Relaxed structures: LiAgPbN2

In LiAgPbN2, every Pb atom was replaced by Ge or Sn. Each began in the structure of LiAgPbN2, and the atoms and the lattice relaxed within its symmetry.

LiAgPbN2 (P-4m2), relaxed in LDA (SIESTA):
{"group": "P-4m2", "cell": {"a": 3.842, "c": 4.933}, "sites": [["Ag", "1a", 0, 0, 0], ["Li", "1d", 0, 0, 0.5], ["N", "2g", 0, 0.5, 0.7329], ["Pb", "1c", 0.5, 0.5, 0.5]]}

LiAgGeN2 (P-4m2), unstable to distortion according to a learned potential, relaxed in LDA (SIESTA):
{"group": "P-4m2", "cell": {"a": 3.385, "c": 5.104}, "sites": [["Ag", "1a", 0, 0, 0], ["Ge", "1c", 0.5, 0.5, 0.5], ["Li", "1d", 0, 0, 0.5], ["N", "2g", 0, 0.5, 0.6825]]}

LiAgSnN2 (P-4m2), unstable to distortion according to a learned potential, relaxed in LDA (SIESTA):
{"group": "P-4m2", "cell": {"a": 3.693, "c": 4.965}, "sites": [["Ag", "1a", 0, 0, 0], ["Li", "1d", 0, 0, 0.5], ["N", "2g", 0, 0.5, 0.7036], ["Sn", "1c", 0.5, 0.5, 0.5]]}

LiAgSnN2 (P-4m2), held on the lattice of LiAgPbN2, relaxed in PBEsol (VASP):
{"group": "P-4m2", "cell": {"a": 3.837, "c": 5.018}, "sites": [["Ag", "1a", 0, 0, 0], ["Li", "1d", 0, 0, 0.5], ["N", "2g", 0, 0.5, 0.6903], ["Sn", "1c", 0.5, 0.5, 0.5]]}

LiAgSnN2 (P-4m2), held on the lattice of LiAgPbN2, relaxed in LDA (SIESTA):
{"group": "P-4m2", "cell": {"a": 3.843, "c": 4.93}, "sites": [["Ag", "1a", 0, 0, 0], ["Li", "1d", 0, 0, 0.5], ["N", "2g", 0, 0.5, 0.6978], ["Sn", "1c", 0.5, 0.5, 0.5]]}
